Relaxed structures from a DFT study of an N vacancy near the interface of Si3N4 on Si(111)

They can include metastable forms and reference structures, such as a clean host or a free molecule. Learned potentials proposed many of the starting structures, and made any amorphous part.

A periodic cell (H50N165Si344, charge -1), relaxed in HSE06:
559
Lattice="11.5491 13.3358 0 -11.5491 13.3358 0 -0.9832 0.6514 26.3475" pbc="T T T"
Si -4.118 6.498 0.446
Si 1.605 3.382 0.507
Si -0.414 6.672 0.46
Si 1.612 16.722 0.482
Si -4.095 19.837 0.521
Si -0.39 20.018 0.49
Si 3.606 6.914 0.557
Si 1.779 10.169 0.65
Si 3.622 20.262 0.559
Si 1.762 23.53 0.619
Si -5.86 10.214 0.696
Si 5.688 10.165 0.651
Si 11.217 13.643 0.733
Si -0.324 13.651 0.723
Si -6.267 16.946 0.711
Si 5.281 16.924 0.695
Si -8.057 13.529 0.769
Si 3.491 13.511 0.762
Si -2.23 10.236 0.92
Si -2.236 23.562 0.916
Si -2.209 3.375 0.99
Si -2.204 16.728 0.992
Si -4.063 13.531 1.149
Si 7.484 13.504 1.139
Si 1.64 5.682 1.185
Si -0.237 8.99 1.25
Si 1.66 19.02 1.189
Si -0.235 22.339 1.248
Si 7.476 8.847 1.4
Si -4.075 8.851 1.378
Si -7.873 9.114 1.422
Si 3.687 9.09 1.443
Si -9.972 12.399 1.488
Si -6.08 12.408 1.544
Si 1.574 12.388 1.483
Si 5.469 12.37 1.502
Si -6.106 19.103 1.545
Si 5.448 19.09 1.518
Si -2.225 5.655 1.588
Si -8.057 15.724 1.573
Si 3.488 15.711 1.559
Si -4.285 15.823 1.608
Si 7.263 15.799 1.601
Si -2.198 18.996 1.63
Si -0.228 2.407 1.72
Si -0.222 15.75 1.708
Si -2.116 12.425 1.789
Si 9.431 12.411 1.796
Si 1.673 5.688 3.67
Si -0.221 9.011 3.709
Si 1.684 19.027 3.669
Si -0.216 22.356 3.706
Si -4.094 8.985 3.782
Si 3.641 9.049 3.806
Si 7.451 8.982 3.796
Si -7.908 9.065 3.79
Si -2.194 5.711 3.928
Si -9.911 12.401 3.86
Si -6.055 12.417 3.884
Si 1.636 12.392 3.854
Si 5.49 12.394 3.853
Si -7.986 15.728 3.918
Si 3.562 15.723 3.904
Si -4.155 15.764 3.944
Si 7.391 15.752 3.938
Si -6.037 19.085 3.903
Si 5.52 19.084 3.881
Si -0.242 2.382 4.028
Si -0.237 15.722 4.017
Si -2.18 19.048 3.956
Si -2.114 12.395 4.07
Si 9.43 12.389 4.077
Si 1.698 7.904 4.533
Si 1.705 21.248 4.524
Si 3.571 4.62 4.647
Si -2.145 7.95 4.617
Si 7.426 11.247 4.596
Si -7.966 11.28 4.604
Si -4.116 11.254 4.593
Si 3.579 11.268 4.601
Si 3.58 17.954 4.63
Si -2.139 21.292 4.619
Si -0.227 4.63 4.657
Si -6.019 7.961 4.66
Si 5.528 7.958 4.683
Si -0.21 11.208 4.678
Si -9.872 14.597 4.746
Si -6.054 14.63 4.713
Si -2.209 14.645 4.742
Si 1.677 14.591 4.735
Si 5.491 14.611 4.691
Si 9.336 14.638 4.749
Si -4.123 17.966 4.724
Si -0.214 17.964 4.663
Si 7.425 17.959 4.713
Si -0.207 24.549 4.682
Si 1.7 7.909 6.93
Si -7.944 11.286 6.947
Si 3.598 11.275 6.947
Si 1.707 21.254 6.92
Si -0.249 4.609 7.025
Si -2.163 7.943 6.984
Si -6.022 7.962 7.015
Si 5.52 7.958 7.033
Si -4.124 11.288 6.969
Si -0.225 11.271 7.018
Si 7.415 11.281 6.969
Si 5.518 14.62 7.046
Si -7.955 17.936 7.036
Si -0.243 17.944 7.025
Si 3.599 17.938 7.016
Si -2.158 21.285 6.981
Si -0.225 24.611 7.021
Si -4.099 4.617 7.057
Si -9.865 14.613 7.092
Si -6.027 14.632 7.063
Si -2.202 14.624 7.09
Si 1.685 14.608 7.081
Si 9.343 14.62 7.096
Si -4.1 17.955 7.065
Si 1.699 10.144 7.714
Si -2.187 10.18 7.71
Si -0.219 20.168 7.748
Si -2.19 23.518 7.707
Si 1.708 23.491 7.707
Si -4.103 6.844 7.791
Si -0.226 6.828 7.764
Si 3.61 6.811 7.81
Si -6.035 10.194 7.786
Si 5.505 10.188 7.799
Si -11.803 13.517 7.844
Si -7.929 13.48 7.803
Si -0.254 13.515 7.835
Si 3.617 13.47 7.793
Si 1.669 16.845 7.848
Si -4.101 20.185 7.787
Si 3.62 20.15 7.789
Si -2.181 3.499 7.871
Si 1.661 3.513 7.866
Si -4.13 13.499 7.871
Si 7.412 13.489 7.864
Si -2.18 16.835 7.871
Si 5.54 16.846 7.858
Si -6.007 16.851 7.881
Si -2.186 10.188 10.034
Si 1.699 10.178 10.038
Si -2.189 23.522 10.028
Si 1.713 23.534 10.028
Si -4.121 6.831 10.143
Si -0.224 6.817 10.115
Si -6.033 10.199 10.148
Si -7.907 13.478 10.138
Si 3.638 13.464 10.127
Si -4.116 20.173 10.132
Si -0.212 20.16 10.092
Si 1.651 3.518 10.247
Si 3.634 6.785 10.181
Si 5.503 10.189 10.162
Si -11.795 13.556 10.216
Si -0.246 13.556 10.206
Si -2.198 16.811 10.249
Si 5.579 16.847 10.248
Si 1.661 16.854 10.222
Si 3.647 20.126 10.157
Si -2.196 3.474 10.251
Si -4.134 13.505 10.27
Si 7.407 13.482 10.259
Si -5.96 16.848 10.273
Si -0.243 9.08 10.715
Si -0.227 22.427 10.675
Si -7.965 9.034 10.813
Si 3.568 9.025 10.842
Si -4.088 9.071 10.833
Si 3.624 15.694 10.834
Si -4.092 22.406 10.838
Si -2.182 5.735 10.88
Si -9.842 12.411 10.887
Si -2.165 12.377 10.886
Si 1.7 12.396 10.868
Si 9.384 12.371 10.884
Si -7.924 15.707 10.857
Si -2.174 19.079 10.851
Si 1.692 5.755 11.029
Si 1.707 19.094 10.991
Si -0.273 2.44 11.143
Si -6.057 12.373 11.103
Si 5.48 12.361 11.111
Si -0.264 15.781 11.117
Si -5.977 19.072 11.109
Si 5.563 19.063 11.115
Si -4.085 15.693 11.225
Si 7.453 15.679 11.169
Si -0.276 9.086 13.004
Si -0.243 22.436 12.953
Si -8.035 9.071 13.121
Si 3.621 15.689 13.131
Si -2.184 5.791 13.202
Si 3.478 9.046 13.157
Si -4.133 9.089 13.152
Si 9.39 12.343 13.206
Si -2.163 12.368 13.21
Si -9.864 12.485 13.228
Si 1.67 12.457 13.203
Si -7.915 15.704 13.16
Si -2.165 19.152 13.163
Si -4.135 22.422 13.156
Si 1.777 5.8 13.424
Si 1.813 19.15 13.37
Si -6.129 12.326 13.535
Si 5.403 12.314 13.546
Si -0.304 2.559 13.59
Si 7.47 15.628 13.648
Si -0.282 15.918 13.55
Si -5.908 19.101 13.552
Si 5.614 19.075 13.572
Si -4.061 15.653 13.744
Si -2.138 21.4 13.823
Si -2.176 8.036 13.869
Si -0.202 11.265 13.886
Si -0.18 24.597 13.881
Si -6.092 8.111 14.001
Si 5.447 8.117 14.019
Si -4.084 11.259 14.014
Si 7.458 11.251 14.01
Si 1.679 14.707 14.02
Si 1.578 21.42 14.015
Si 1.526 8.065 14.081
Si -9.86 14.742 14.068
Si 3.665 17.812 14.096
Si -7.853 17.852 14.086
Si -0.253 5.019 14.236
Si -8.136 11.145 14.151
Si 3.382 11.127 14.166
Si -0.218 18.387 14.164
Si -1.997 14.418 14.321
Si 9.524 14.377 14.332
Si 5.325 14.54 14.344
Si -3.899 4.631 14.354
Si -6.205 14.536 14.368
Si -3.856 18.028 14.371
H -3.915 11.083 15.491
H 7.636 11.057 15.477
N -1.751 21.6 15.503
N -1.879 8.197 15.588
N 5.375 8.738 15.632
N -6.124 8.764 15.606
N 0.133 11.226 15.622
N 0.163 24.553 15.615
N 1.971 14.774 15.727
N 3.55 17.195 15.693
N -7.894 17.276 15.712
N 1.13 21.788 15.724
N 1.017 8.429 15.796
N -8.511 10.497 15.789
N 2.974 10.47 15.8
N -9.573 14.891 15.778
H 7.138 15.372 15.816
N -0.471 19.216 15.759
N -0.554 5.839 15.854
N 9.8 13.534 15.88
N -1.676 13.59 15.871
H -5.126 16.142 15.906
H -2.118 22.437 15.937
N -3.434 4.726 16.045
H -2.181 9.091 15.959
N -3.394 18.287 16.043
N -6.774 14.539 16.083
N 4.791 14.543 16.069
H -5.35 8.456 16.188
H 6.161 8.477 16.223
Si -0.326 20.976 16.243
Si -0.436 7.599 16.318
Si 1.311 10.111 16.318
Si -8.139 15.631 16.32
Si 3.358 15.557 16.311
Si 1.373 23.457 16.293
H 1.56 14.089 16.362
H -10.017 14.239 16.429
Si -7.211 9.634 16.614
Si 4.259 9.581 16.634
H -0.365 16.406 16.63
Si -1.726 18.357 16.63
H -0.286 3.127 16.725
Si -1.827 4.955 16.688
Si -0.566 12.401 16.674
Si -0.617 25.678 16.672
N 7.185 15.482 16.826
N -1.329 16.677 16.787
N -1.252 3.342 16.93
N -4.81 16.07 16.868
Si 8.723 13.275 17.229
Si -2.746 13.382 17.216
N 7.007 12.912 17.328
N -4.483 13.169 17.285
Si 7.126 17.186 17.264
Si 4.049 17.695 17.289
Si -7.637 17.864 17.316
Si 5.942 14.408 17.39
Si -5.623 14.663 17.418
Si -4.404 17.718 17.414
H -3.104 21.124 17.384
H 2.993 7.731 17.482
H -3.368 7.883 17.533
N 5.66 17.872 17.505
H 3.273 21.019 17.473
H 3.523 12.353 17.611
H -8.027 12.497 17.586
N -1.927 25.137 17.64
N 5.177 10.553 17.702
N -6.311 10.654 17.66
N -1.868 11.939 17.693
N -10.948 13.045 17.737
N 0.673 13.055 17.734
N -6.064 18.46 17.651
H 2.041 18.796 17.658
H 1.784 5.33 17.77
N 3.53 8.54 17.766
N 3.702 21.89 17.77
N 3.271 16.182 17.894
N -8.185 16.289 17.898
N -0.557 21.486 17.934
N -0.725 8.151 18.04
N 0.952 10.417 18.012
Si -4.933 11.616 18.029
N 2.98 18.853 18.034
N 1.053 23.743 17.995
N 2.727 5.536 18.073
Si 6.617 11.381 18.125
N -2 5.795 18.186
H -11.348 13.831 18.244
H 0.379 13.92 18.178
N -1.6 19.09 18.164
Si -1.911 2.616 18.334
Si -1.929 16.109 18.291
Si -2.284 7.429 18.399
N -2.195 14.436 18.433
Si -2.09 20.699 18.351
N -3.717 10.427 18.533
N 3.218 12.114 18.548
N -8.331 12.212 18.511
N 9.355 14.275 18.476
N -3.757 23.518 18.596
N -3.368 3.549 18.653
Si -9.995 11.946 18.697
Si 1.549 11.927 18.729
N -3.364 17.009 18.712
Si -5.051 19.563 18.67
H -1.585 5.341 18.991
Si 0.057 9.351 19.026
N 5.125 14.705 19.015
H -1.878 18.543 18.963
N -5.493 21.252 18.956
Si 0.144 22.654 18.988
N -6.437 14.831 19.066
H 0.042 17.029 19.148
Si -2.351 24.392 19.105
H 0.14 3.4 19.218
Si 4.418 8.316 19.219
Si 4.439 11.09 19.214
Si -7.09 11.209 19.169
Si -2.317 11.251 19.162
Si -7.107 8.413 19.293
N -5.416 8.13 19.37
N -0.604 16.295 19.412
N -0.608 2.778 19.488
N -5.665 12.14 19.473
Si 3.768 15.853 19.457
Si -7.773 15.959 19.497
N 5.894 11.957 19.588
H 7.301 14.3 19.562
H -4.244 14.469 19.557
Si -4.199 22.174 19.619
Si -4.209 9.284 19.662
Si 3.104 18.914 19.743
Si 2.988 5.575 19.777
N -2.844 21.121 19.797
H 1.58 15.307 19.928
N -3.079 7.796 19.988
N -1.227 10.166 20.007
Si 8.653 13.858 19.983
Si -2.887 14.062 19.952
H -9.807 14.887 19.954
N -1.139 23.46 19.957
N 3.636 7.118 20.115
N 3.723 20.478 20.127
Si -3.762 4.136 20.175
N -7.41 9.854 20.249
Si 5.593 13.533 20.18
Si -5.991 13.633 20.193
Si -3.785 17.642 20.24
N -4.916 5.406 20.313
N 1.149 9 20.329
N 4.152 9.714 20.257
N 8.503 12.165 20.264
N -2.961 12.378 20.331
N 4.081 17.481 20.26
N -7.512 17.555 20.305
N -4.993 18.888 20.297
N 1.222 22.34 20.334
N -10.041 11.984 20.435
Si -4.72 7.02 20.468
N 1.486 11.935 20.459
N 2.424 15.295 20.496
N -9.1 15.371 20.5
N 1.457 6.101 20.558
N 1.569 19.433 20.554
H -2.493 20.961 20.73
Si 2.142 7.679 20.806
H -2.474 7.903 20.807
Si 2.223 21.025 20.83
N -2.268 4.453 20.941
Si -1.2 3.068 21.049
Si -1.194 16.547 20.987
N -2.259 17.926 20.959
N -4.344 9.954 21.206
N 4.333 12.978 21.247
N 9.138 15.058 21.168
N -2.397 15.209 21.155
N 6.764 16.537 21.224
Si 5.513 17.727 21.221
Si -6.045 17.903 21.242
N -4.473 22.821 21.198
N -7.174 12.941 21.283
N -4.777 16.707 21.323
Si 1.322 23.834 21.349
Si 1.374 10.448 21.374
Si 7.564 11.209 21.561
Si -8.789 12.519 21.626
Si 2.761 12.481 21.609
N 6.543 13.947 21.602
N -5.019 14.086 21.578
Si -3.792 11.56 21.715
Si -1.372 23.324 21.719
N 0.322 3.885 21.805
Si -1.329 10.093 21.784
N 0.336 17.242 21.786
Si 0.621 5.55 21.922
Si 0.705 18.896 21.922
Si 3.767 9.539 22.008
Si -7.796 9.682 22.017
Si 7.585 15.244 21.972
Si -3.956 15.379 21.983
N -5.032 7.363 22.144
Si -9.479 15.345 22.214
Si 2.069 15.258 22.211
N -8.851 10.943 22.337
N 2.79 10.883 22.299
N 2.632 8.225 22.36
N 2.748 21.608 22.372
Si -2.142 5.001 22.52
N -0.882 6.184 22.525
Si -4.959 8.993 22.531
N 0.16 10.405 22.524
Si -2.121 18.427 22.546
N 0.089 23.756 22.479
N -2.572 24.318 22.469
N -2.414 11.165 22.597
Si 5.465 13.046 22.551
Si -6.053 13.178 22.577
N -0.776 19.509 22.588
Si -4.996 21.889 22.63
N -1.95 8.691 22.753
N 6.372 11.657 22.834
N 2.405 13.633 22.778
N -9.111 13.719 22.753
N -1.921 21.933 22.754
N 5.189 18.296 22.87
N -6.373 18.456 22.903
N -6.472 9.605 23.037
N -4.991 11.938 22.997
N 5.022 9.255 23.081
H 2.677 18.883 23.08
H 2.535 5.42 23.166
N 0.594 15.249 23.189
N -10.95 15.255 23.208
N -3.508 5.49 23.316
N 1.625 5.845 23.316
N 3.347 15.975 23.25
N -8.219 16.081 23.26
N -3.487 18.988 23.319
N 1.743 19.234 23.283
N -1.616 3.574 23.395
Si -5.102 6.104 23.38
N -1.62 16.977 23.412
Si 0.086 3.519 23.509
Si 0.077 16.853 23.478
Si -5.098 19.607 23.456
Si -1.1 7.457 23.653
N 7.796 15.214 23.671
N -3.731 15.252 23.677
Si -1.027 20.785 23.687
Si -2.701 23.143 23.725
Si 1.928 7.508 23.776
Si -2.648 9.92 23.78
Si 1.994 20.898 23.771
Si 5.888 10.452 23.975
Si -5.594 10.692 24.048
N 4.971 13.818 24.014
N -6.586 13.941 24.021
Si 3.307 14.362 24.022
Si -8.247 14.455 24.022
Si 4.392 17.15 23.998
Si -7.142 17.257 24.001
N -4.271 9.552 24.062
N -4.297 22.722 24.075
Si 0.135 23.287 24.143
N 0.388 8.179 24.151
Si 0.176 9.915 24.181
N 0.447 21.558 24.151
Si 6.345 14.811 24.55
Si -2.443 2.64 24.586
Si -5.191 14.902 24.56
Si -2.425 16.018 24.59
N -1.447 23.484 24.846
H 3.852 8.006 24.927
N -1.39 10.156 24.908
H -9.62 11.27 24.905
Si -10.965 15.043 24.91
Si 0.596 15.05 24.894
N 5.581 16.264 24.879
N -5.93 16.374 24.851
Si -3.212 5.683 24.998
H 2.025 11.145 24.96
Si -3.183 19.06 25.019
H 3.922 21.331 24.974
N -4.825 6.444 25.146
N -1.89 6.857 25.134
H 4.942 12.12 25.104
N 0.612 3.482 25.182
N 2.937 7.632 25.16
H -6.589 12.28 25.217
N 0.634 16.826 25.151
H 6.273 16.928 25.221
H -5.238 17.043 25.185
N -1.835 20.2 25.169
N 2.986 20.996 25.171
N 1.059 24.207 25.23
H -1.515 24.41 25.246
N 1.127 10.796 25.266
H -1.422 11.089 25.299
N 5.044 11.122 25.295
H -8.146 18.949 25.345
H 3.388 18.884 25.303
N -4.79 19.77 25.253
N -1.205 1.456 25.356
N -6.464 11.279 25.371
N -9.381 14.339 25.383
N 2.163 14.316 25.379
N -1.192 14.815 25.352
N 3.887 18.007 25.384
N -7.675 18.054 25.411
N -3.018 4.019 25.59
H 7.678 13.302 25.615
H -3.891 13.361 25.596
N -3.009 17.385 25.592
H -3.403 11.276 25.831
H 8.111 11.252 25.83
N -4.484 14.134 25.866
N 7.077 14.076 25.861
